Relaxed structures from a DFT study of interstitial Mg at the threading mixed (a+c) dislocation in GaN (P63mc)

They can include metastable forms and reference structures, such as a clean host or a free molecule. Learned potentials proposed many of the starting structures, and made any amorphous part.

The defect in the perfect supercell (Ga336MgN336, charge +1), relaxed in r2SCAN:
673
Lattice="17.5099 -19.2996 0 20.6935 19.2996 0 0 0 10.3674" pbc="T T T"
Ga 17.51 -17.48 0.005
Ga 22.321 -14.708 0.01
Ga 14.311 -11.938 0.005
Ga 20.709 -11.938 0.005
Ga 15.905 -9.157 0.01
Ga 19.116 -9.157 0.01
Ga 17.511 -6.417 0.001
Ga 3.205 1.81 0.01
Ga 6.38 1.832 0.001
Ga 31.823 1.831 0.001
Ga 34.998 1.81 0.009
Ga 33.393 4.591 0.01
Ga 15.819 -14.761 0.1
Ga 19.2 -14.761 0.1
Ga 17.51 -11.833 0.1
N 11.135 -11.945 1.948
N 23.885 -11.944 1.948
N 9.546 -9.189 1.947
N 12.728 -9.185 1.948
N 22.292 -9.185 1.948
N 25.474 -9.187 1.947
N 7.956 -6.433 1.947
N 11.139 -6.43 1.948
N 23.882 -6.429 1.948
N 27.064 -6.431 1.946
N 30.246 -6.434 1.946
N 6.367 -3.678 1.948
N 9.549 -3.675 1.948
N 12.733 -3.673 1.948
N 15.918 -3.673 1.949
N 19.103 -3.673 1.949
N 22.287 -3.673 1.948
N 25.471 -3.674 1.947
N 28.654 -3.676 1.947
N 31.836 -3.679 1.947
N 1.592 -0.927 1.947
N 7.959 -0.919 1.949
N 11.143 -0.918 1.948
N 14.327 -0.917 1.947
N 17.51 -0.917 1.947
N 20.694 -0.917 1.947
N 23.878 -0.918 1.946
N 27.061 -0.918 1.947
N 30.244 -0.92 1.948
N 36.611 -0.927 1.947
N 9.553 1.838 1.949
N 12.736 1.839 1.947
N 15.919 1.839 1.946
N 19.102 1.838 1.946
N 22.285 1.839 1.946
N 25.468 1.838 1.947
N 28.651 1.838 1.948
N 11.146 4.596 1.947
N 14.328 4.595 1.946
N 17.511 4.595 1.946
N 20.693 4.595 1.945
N 23.875 4.595 1.946
N 27.058 4.595 1.947
N 9.557 7.354 1.947
N 12.738 7.352 1.946
N 15.92 7.351 1.945
N 19.102 7.351 1.945
N 22.284 7.351 1.945
N 25.465 7.352 1.946
N 28.647 7.353 1.947
N 11.146 10.11 1.946
N 14.328 10.108 1.946
N 17.51 10.107 1.945
N 20.693 10.106 1.945
N 23.875 10.107 1.946
N 27.057 10.109 1.946
N 15.918 12.863 1.946
N 19.101 12.862 1.946
N 22.284 12.862 1.946
N 25.467 12.864 1.946
N 17.509 15.618 1.947
N 20.693 15.618 1.947
N 23.877 15.618 1.947
N 17.51 -17.458 1.954
N 15.911 -14.708 2.008
N 19.109 -14.708 2.008
N 22.29 -14.708 1.96
N 14.329 -11.949 1.955
N 17.51 -11.939 2.008
N 20.691 -11.948 1.955
N 15.92 -9.184 1.96
N 19.101 -9.184 1.96
N 14.324 -6.429 1.951
N 17.51 -6.429 1.954
N 20.696 -6.428 1.951
N 4.777 -0.922 1.95
N 33.426 -0.923 1.95
N 3.189 1.837 1.96
N 6.37 1.837 1.954
N 31.833 1.836 1.953
N 35.014 1.836 1.96
N 7.964 4.596 1.95
N 30.24 4.595 1.95
N 33.423 4.591 1.96
Ga 14.297 -15.64 2.625
Ga 17.51 -15.64 2.626
Ga 20.722 -15.64 2.625
Ga 12.714 -12.868 2.582
Ga 15.904 -12.858 2.626
Ga 19.116 -12.858 2.626
Ga 22.306 -12.867 2.582
Ga 11.132 -10.104 2.587
Ga 14.318 -10.09 2.582
Ga 17.51 -10.076 2.625
Ga 20.703 -10.09 2.582
Ga 23.888 -10.102 2.587
Ga 27.069 -10.107 2.586
Ga 28.656 -7.352 2.585
Ga 9.546 -7.349 2.586
Ga 12.728 -7.341 2.587
Ga 15.915 -7.334 2.595
Ga 19.106 -7.334 2.595
Ga 22.292 -7.34 2.587
Ga 25.475 -7.347 2.586
Ga 4.777 -4.601 2.586
Ga 7.959 -4.596 2.586
Ga 11.141 -4.59 2.587
Ga 14.325 -4.585 2.588
Ga 17.511 -4.584 2.589
Ga 20.697 -4.585 2.588
Ga 23.881 -4.588 2.586
Ga 27.062 -4.593 2.586
Ga 30.243 -4.598 2.586
Ga 35.013 -1.85 2.587
Ga 3.189 -1.85 2.587
Ga 6.372 -1.844 2.588
Ga 9.554 -1.837 2.587
Ga 12.736 -1.834 2.587
Ga 15.919 -1.832 2.587
Ga 19.103 -1.832 2.587
Ga 22.286 -1.833 2.586
Ga 25.468 -1.835 2.586
Ga 28.649 -1.84 2.586
Ga 31.83 -1.845 2.588
Ga 1.603 0.902 2.582
Ga 4.788 0.908 2.595
Ga 7.968 0.916 2.589
Ga 11.148 0.919 2.587
Ga 14.329 0.921 2.586
Ga 17.511 0.922 2.585
Ga 20.693 0.922 2.585
Ga 23.875 0.921 2.585
Ga 27.056 0.918 2.586
Ga 30.235 0.914 2.589
Ga 33.415 0.907 2.595
Ga 36.6 0.902 2.582
Ga 6.384 3.672 2.595
Ga 9.561 3.675 2.588
Ga 12.74 3.676 2.586
Ga 15.92 3.677 2.585
Ga 19.102 3.677 2.585
Ga 22.283 3.676 2.585
Ga 25.464 3.675 2.586
Ga 28.643 3.674 2.588
Ga 31.819 3.67 2.595
Ga 7.973 6.434 2.587
Ga 11.151 6.433 2.586
Ga 14.33 6.432 2.585
Ga 17.511 6.432 2.584
Ga 20.692 6.432 2.584
Ga 23.873 6.432 2.585
Ga 27.052 6.432 2.586
Ga 30.231 6.433 2.587
Ga 12.739 9.19 2.585
Ga 15.919 9.188 2.584
Ga 19.101 9.187 2.584
Ga 22.283 9.187 2.584
Ga 25.464 9.188 2.585
Ga 28.645 9.191 2.586
Ga 14.327 11.944 2.585
Ga 17.509 11.942 2.585
Ga 20.692 11.941 2.585
Ga 23.876 11.943 2.585
Ga 27.058 11.946 2.585
Ga 15.915 14.697 2.585
Ga 19.1 14.695 2.585
Ga 22.285 14.696 2.586
Ga 20.693 17.448 2.587
N 12.712 -12.87 4.533
N 22.308 -12.869 4.533
N 11.137 -10.106 4.541
N 14.318 -10.088 4.533
N 20.702 -10.088 4.533
N 23.884 -10.105 4.54
N 27.066 -10.108 4.538
N 28.654 -7.352 4.538
N 9.548 -7.349 4.539
N 12.73 -7.342 4.539
N 15.918 -7.347 4.548
N 19.103 -7.347 4.548
N 22.29 -7.341 4.539
N 25.472 -7.348 4.539
N 4.778 -4.6 4.538
N 7.959 -4.595 4.539
N 11.141 -4.59 4.539
N 14.326 -4.59 4.541
N 17.51 -4.591 4.542
N 20.694 -4.59 4.541
N 23.879 -4.589 4.538
N 27.061 -4.593 4.538
N 30.243 -4.596 4.538
N 3.19 -1.847 4.539
N 6.37 -1.84 4.541
N 9.552 -1.836 4.54
N 12.735 -1.835 4.539
N 15.919 -1.835 4.539
N 19.102 -1.835 4.539
N 22.285 -1.835 4.539
N 25.469 -1.835 4.538
N 28.651 -1.838 4.539
N 31.833 -1.841 4.54
N 35.013 -1.848 4.539
N 1.606 0.902 4.533
N 4.779 0.917 4.548
N 7.962 0.919 4.542
N 11.145 0.92 4.54
N 14.328 0.92 4.538
N 17.511 0.92 4.538
N 20.693 0.92 4.538
N 23.876 0.92 4.538
N 27.059 0.919 4.539
N 30.242 0.918 4.542
N 33.425 0.916 4.548
N 36.597 0.901 4.533
N 6.372 3.676 4.548
N 9.555 3.676 4.541
N 12.737 3.676 4.538
N 15.919 3.676 4.538
N 19.102 3.676 4.537
N 22.284 3.676 4.537
N 25.466 3.675 4.538
N 28.648 3.675 4.54
N 31.832 3.675 4.548
N 7.971 6.433 4.539
N 11.149 6.432 4.538
N 14.329 6.432 4.537
N 17.511 6.432 4.537
N 20.692 6.432 4.537
N 23.874 6.432 4.537
N 27.055 6.432 4.538
N 30.233 6.432 4.539
N 12.737 9.189 4.538
N 15.919 9.188 4.537
N 19.101 9.188 4.537
N 22.284 9.188 4.537
N 25.466 9.189 4.538
N 28.648 9.19 4.538
N 14.326 11.945 4.537
N 17.509 11.944 4.537
N 20.693 11.944 4.537
N 23.877 11.944 4.538
N 27.06 11.946 4.538
N 15.915 14.699 4.538
N 19.1 14.699 4.538
N 22.286 14.699 4.538
N 20.693 17.453 4.54
N 14.325 -15.624 4.575
N 17.51 -15.638 4.586
N 20.695 -15.624 4.575
N 15.906 -12.859 4.586
N 19.114 -12.859 4.586
N 17.51 -10.107 4.575
Ga 17.51 -17.523 5.132
Ga 14.273 -11.917 5.132
Ga 20.747 -11.916 5.132
Ga 15.911 -14.708 5.197
Ga 19.108 -14.708 5.198
Ga 22.303 -14.703 5.189
Ga 11.116 -11.941 5.176
Ga 17.51 -11.939 5.198
Ga 23.904 -11.94 5.176
Ga 9.538 -9.184 5.178
Ga 12.716 -9.171 5.176
Ga 15.909 -9.175 5.189
Ga 19.112 -9.175 5.189
Ga 22.305 -9.17 5.176
Ga 25.482 -9.183 5.177
Ga 7.954 -6.432 5.178
Ga 11.134 -6.423 5.178
Ga 14.321 -6.422 5.181
Ga 17.511 -6.421 5.183
Ga 20.7 -6.421 5.181
Ga 23.887 -6.422 5.178
Ga 27.067 -6.429 5.177
Ga 30.246 -6.435 5.177
Ga 6.368 -3.68 5.178
Ga 9.549 -3.673 5.178
Ga 12.733 -3.67 5.179
Ga 15.918 -3.669 5.179
Ga 19.103 -3.668 5.179
Ga 22.289 -3.669 5.178
Ga 25.472 -3.671 5.177
Ga 28.653 -3.676 5.178
Ga 31.834 -3.682 5.178
Ga 1.598 -0.945 5.176
Ga 4.78 -0.929 5.181
Ga 7.962 -0.92 5.179
Ga 11.145 -0.917 5.178
Ga 14.328 -0.915 5.178
Ga 17.511 -0.915 5.178
Ga 20.694 -0.915 5.178
Ga 23.877 -0.916 5.177
Ga 27.059 -0.918 5.178
Ga 30.24 -0.922 5.179
Ga 33.422 -0.93 5.18
Ga 36.604 -0.945 5.176
Ga 3.191 1.823 5.189
Ga 6.376 1.834 5.183
Ga 9.557 1.837 5.179
Ga 12.738 1.839 5.178
Ga 15.92 1.84 5.177
Ga 19.102 1.84 5.177
Ga 22.284 1.839 5.177
Ga 25.466 1.838 5.177
Ga 28.647 1.836 5.179
Ga 31.827 1.833 5.183
Ga 35.012 1.822 5.189
Ga 7.972 4.596 5.181
Ga 11.15 4.595 5.178
Ga 14.33 4.595 5.177
Ga 17.511 4.595 5.176
Ga 20.692 4.595 5.176
Ga 23.873 4.595 5.177
Ga 27.053 4.595 5.178
Ga 30.232 4.595 5.181
Ga 33.411 4.596 5.189
Ga 19.101 7.35 5.176
Ga 9.565 7.355 5.177
Ga 12.742 7.352 5.177
Ga 15.921 7.351 5.176
Ga 22.282 7.35 5.176
Ga 25.462 7.351 5.177
Ga 28.638 7.354 5.177
Ga 11.15 10.111 5.177
Ga 14.329 10.107 5.176
Ga 17.51 10.105 5.176
Ga 20.692 10.104 5.176
Ga 23.873 10.106 5.176
Ga 27.054 10.109 5.177
Ga 15.917 12.86 5.177
Ga 19.1 12.858 5.176
Ga 22.284 12.858 5.177
Ga 25.467 12.861 5.177
Ga 17.505 15.609 5.177
Ga 20.693 15.608 5.177
Ga 23.88 15.61 5.177
N 17.51 -17.607 7.09
N 22.282 -14.699 7.145
N 11.108 -11.939 7.13
N 14.201 -11.874 7.09
N 20.82 -11.874 7.09
N 23.913 -11.938 7.13
N 9.539 -9.184 7.13
N 12.71 -9.164 7.131
N 15.916 -9.195 7.145
N 19.105 -9.195 7.145
N 22.311 -9.163 7.13
N 25.482 -9.183 7.13
N 7.954 -6.431 7.13
N 11.133 -6.422 7.131
N 14.324 -6.43 7.134
N 17.51 -6.431 7.136
N 20.696 -6.429 7.134
N 23.888 -6.421 7.13
N 27.067 -6.429 7.13
N 30.247 -6.434 7.13
N 6.366 -3.677 7.131
N 9.547 -3.672 7.131
N 12.733 -3.673 7.132
N 15.918 -3.673 7.133
N 19.102 -3.673 7.132
N 22.287 -3.673 7.131
N 25.473 -3.671 7.13
N 28.654 -3.675 7.13
N 31.836 -3.679 7.131
N 1.601 -0.954 7.13
N 36.601 -0.954 7.13
N 4.776 -0.922 7.134
N 7.959 -0.918 7.132
N 11.143 -0.918 7.131
N 14.327 -0.917 7.131
N 17.51 -0.917 7.131
N 20.694 -0.917 7.13
N 23.878 -0.917 7.13
N 27.062 -0.917 7.131
N 30.244 -0.919 7.132
N 33.427 -0.923 7.134
N 3.177 1.839 7.145
N 6.368 1.838 7.136
N 9.552 1.838 7.132
N 12.736 1.838 7.131
N 15.919 1.838 7.13
N 19.102 1.838 7.13
N 22.285 1.838 7.13
N 25.468 1.838 7.13
N 28.651 1.838 7.132
N 31.835 1.837 7.136
N 35.026 1.838 7.145
N 7.963 4.596 7.134
N 11.146 4.595 7.131
N 14.329 4.595 7.13
N 17.511 4.594 7.129
N 20.693 4.594 7.129
N 23.875 4.594 7.13
N 27.057 4.595 7.131
N 30.241 4.596 7.134
N 33.431 4.6 7.145
N 9.566 7.355 7.13
N 12.741 7.352 7.13
N 15.921 7.351 7.129
N 19.102 7.35 7.129
N 22.283 7.35 7.129
N 25.462 7.351 7.13
N 28.638 7.354 7.13
N 11.149 10.111 7.13
N 14.329 10.107 7.129
N 17.51 10.106 7.129
N 20.692 10.105 7.129
N 23.874 10.106 7.129
N 27.055 10.109 7.13
N 15.917 12.86 7.129
N 19.101 12.859 7.129
N 22.284 12.859 7.129
N 25.468 12.861 7.13
N 17.505 15.609 7.13
N 20.693 15.609 7.13
N 23.88 15.609 7.13
N 15.957 -14.682 7.195
N 19.063 -14.681 7.195
N 17.51 -11.992 7.196
Ga 17.51 -15.857 7.647
Ga 15.716 -12.749 7.647
Ga 19.304 -12.749 7.647
Ga 14.314 -15.631 7.792
Ga 20.706 -15.63 7.792
Ga 12.661 -12.866 7.781
Ga 22.359 -12.865 7.781
Ga 11.122 -10.098 7.77
Ga 17.51 -10.094 7.792
Ga 23.899 -10.096 7.77
Ga 27.073 -10.106 7.769
Ga 14.289 -10.045 7.781
Ga 20.731 -10.045 7.781
Ga 28.657 -7.351 7.769
Ga 9.543 -7.345 7.77
Ga 12.72 -7.327 7.773
Ga 15.917 -7.335 7.775
Ga 19.104 -7.335 7.775
Ga 22.301 -7.326 7.772
Ga 25.478 -7.344 7.77
Ga 4.779 -4.605 7.77
Ga 7.958 -4.594 7.77
Ga 11.139 -4.585 7.771
Ga 14.325 -4.585 7.771
Ga 17.511 -4.584 7.773
Ga 20.696 -4.584 7.771
Ga 23.883 -4.583 7.77
Ga 27.063 -4.592 7.769
Ga 30.243 -4.598 7.769
Ga 3.197 -1.864 7.772
Ga 35.005 -1.865 7.772
Ga 6.373 -1.843 7.771
Ga 9.553 -1.836 7.771
Ga 12.736 -1.833 7.77
Ga 15.919 -1.832 7.77
Ga 19.102 -1.832 7.77
Ga 22.286 -1.833 7.769
Ga 25.469 -1.834 7.769
Ga 28.65 -1.839 7.77
Ga 31.829 -1.845 7.771
Ga 1.628 0.855 7.781
Ga 4.788 0.91 7.775
Ga 7.967 0.917 7.773
Ga 11.148 0.92 7.77
Ga 14.329 0.921 7.769
Ga 17.511 0.922 7.769
Ga 20.693 0.921 7.769
Ga 23.875 0.921 7.769
Ga 27.056 0.919 7.77
Ga 30.236 0.915 7.772
Ga 33.415 0.909 7.775
Ga 36.575 0.855 7.781
Ga 6.382 3.671 7.775
Ga 9.561 3.674 7.771
Ga 12.74 3.676 7.769
Ga 15.921 3.676 7.769
Ga 19.102 3.676 7.768
Ga 22.283 3.676 7.768
Ga 25.463 3.675 7.769
Ga 28.643 3.673 7.771
Ga 31.821 3.67 7.775
Ga 7.989 6.434 7.772
Ga 11.156 6.433 7.77
Ga 14.332 6.432 7.769
Ga 17.511 6.432 7.768
Ga 20.692 6.431 7.768
Ga 23.871 6.431 7.769
Ga 27.047 6.432 7.77
Ga 30.215 6.433 7.772
Ga 12.74 9.189 7.769
Ga 15.92 9.187 7.768
Ga 19.101 9.186 7.768
Ga 22.283 9.186 7.768
Ga 25.463 9.188 7.769
Ga 28.641 9.192 7.77
Ga 14.326 11.943 7.769
Ga 17.509 11.94 7.768
Ga 20.692 11.94 7.768
Ga 23.876 11.941 7.769
Ga 27.058 11.945 7.769
Ga 15.912 14.693 7.77
Ga 19.099 14.691 7.769
Ga 22.286 14.691 7.769
Ga 20.693 17.436 7.77
Mg 17.51 -13.785 8.761
N 14.296 -15.641 9.743
N 17.51 -15.594 9.706
N 20.724 -15.641 9.744
N 12.735 -12.868 9.73
N 15.943 -12.88 9.706
N 19.077 -12.88 9.706
N 22.285 -12.867 9.73
N 11.139 -10.107 9.723
N 14.328 -10.108 9.73
N 17.51 -10.073 9.743
N 20.692 -10.108 9.73
N 23.881 -10.106 9.722
N 27.064 -10.109 9.722
N 9.549 -7.351 9.723
N 28.654 -7.352 9.722
N 12.733 -7.347 9.726
N 15.916 -7.339 9.728
N 19.105 -7.339 9.727
N 22.288 -7.347 9.725
N 25.471 -7.349 9.723
N 4.777 -4.598 9.723
N 7.96 -4.596 9.723
N 11.142 -4.592 9.723
N 14.325 -4.589 9.724
N 17.51 -4.589 9.725
N 20.695 -4.588 9.724
N 23.878 -4.591 9.723
N 27.061 -4.594 9.722
N 30.243 -4.597 9.722
N 3.186 -1.842 9.725
N 6.371 -1.842 9.724
N 9.553 -1.837 9.723
N 12.735 -1.835 9.723
N 15.919 -1.835 9.723
N 19.102 -1.835 9.723
N 22.286 -1.835 9.722
N 25.469 -1.836 9.722
N 28.651 -1.839 9.723
N 31.832 -1.843 9.723
N 35.017 -1.843 9.725
N 1.593 0.92 9.73
N 4.785 0.911 9.727
N 7.964 0.918 9.725
N 11.145 0.92 9.723
N 14.328 0.92 9.722
N 17.511 0.921 9.722
N 20.693 0.921 9.722
N 23.876 0.92 9.722
N 27.058 0.919 9.723
N 30.24 0.917 9.725
N 33.418 0.91 9.727
N 36.61 0.92 9.73
N 6.38 3.673 9.727
N 9.557 3.675 9.724
N 12.738 3.676 9.722
N 15.92 3.676 9.721
N 19.102 3.676 9.721
N 22.284 3.676 9.721
N 25.466 3.676 9.722
N 28.646 3.675 9.724
N 31.824 3.672 9.727
N 7.965 6.433 9.725
N 11.147 6.433 9.723
N 14.329 6.432 9.721
N 17.511 6.432 9.721
N 20.693 6.432 9.721
N 23.875 6.432 9.721
N 27.056 6.432 9.723
N 30.239 6.432 9.725
N 12.736 9.189 9.722
N 15.919 9.188 9.721
N 19.101 9.188 9.721
N 22.284 9.188 9.721
N 25.467 9.189 9.722
N 28.649 9.19 9.723
N 14.326 11.945 9.721
N 17.509 11.944 9.721
N 20.693 11.944 9.721
N 23.877 11.945 9.722
N 27.06 11.946 9.722
N 15.916 14.701 9.723
N 19.101 14.7 9.722
N 22.286 14.7 9.722
N 20.693 17.456 9.722
Ga 11.125 -11.94 10.366
Ga 23.895 -11.939 10.366
Ga 9.54 -9.186 10.362
Ga 12.719 -9.179 10.366
Ga 22.302 -9.178 10.366
Ga 25.48 -9.184 10.362
Ga 7.955 -6.433 10.362
Ga 11.136 -6.426 10.363
Ga 14.319 -6.418 10.366
Ga 20.702 -6.418 10.365
Ga 23.885 -6.425 10.363
Ga 27.066 -6.43 10.361
Ga 30.246 -6.435 10.361
Ga 6.368 -3.681 10.362
Ga 9.55 -3.674 10.362
Ga 12.732 -3.669 10.363
Ga 15.918 -3.668 10.364
Ga 19.104 -3.667 10.363
Ga 22.289 -3.668 10.362
Ga 25.472 -3.672 10.361
Ga 28.653 -3.677 10.361
Ga 31.833 -3.683 10.362
Ga 1.593 -0.938 10.365
Ga 4.783 -0.932 10.365
Ga 7.963 -0.922 10.364
Ga 11.145 -0.917 10.362
Ga 14.327 -0.915 10.362
Ga 17.511 -0.914 10.362
Ga 20.694 -0.915 10.361
Ga 23.877 -0.916 10.361
Ga 27.059 -0.919 10.362
Ga 30.239 -0.924 10.363
Ga 33.419 -0.933 10.365
Ga 36.61 -0.939 10.365
Ga 9.558 1.837 10.363
Ga 12.739 1.839 10.362
Ga 15.92 1.84 10.361
Ga 19.102 1.84 10.361
Ga 22.284 1.839 10.361
Ga 25.465 1.838 10.361
Ga 28.645 1.836 10.363
Ga 7.976 4.595 10.365
Ga 11.151 4.596 10.362
Ga 14.331 4.595 10.361
Ga 17.511 4.595 10.36
Ga 20.692 4.595 10.36
Ga 23.873 4.595 10.361
Ga 27.052 4.595 10.362
Ga 30.228 4.594 10.365
Ga 9.562 7.355 10.363
Ga 12.741 7.352 10.361
Ga 15.921 7.351 10.36
Ga 19.102 7.35 10.36
Ga 22.282 7.35 10.36
Ga 25.463 7.351 10.361
Ga 28.641 7.354 10.363
Ga 11.149 10.111 10.361
Ga 14.329 10.107 10.36
Ga 17.51 10.105 10.36
Ga 20.692 10.105 10.36
Ga 23.874 10.106 10.36
Ga 27.055 10.109 10.361
Ga 15.918 12.86 10.361
Ga 19.101 12.859 10.36
Ga 22.284 12.859 10.361
Ga 25.467 12.862 10.361
Ga 17.507 15.612 10.362
Ga 20.693 15.61 10.362
Ga 23.878 15.613 10.363
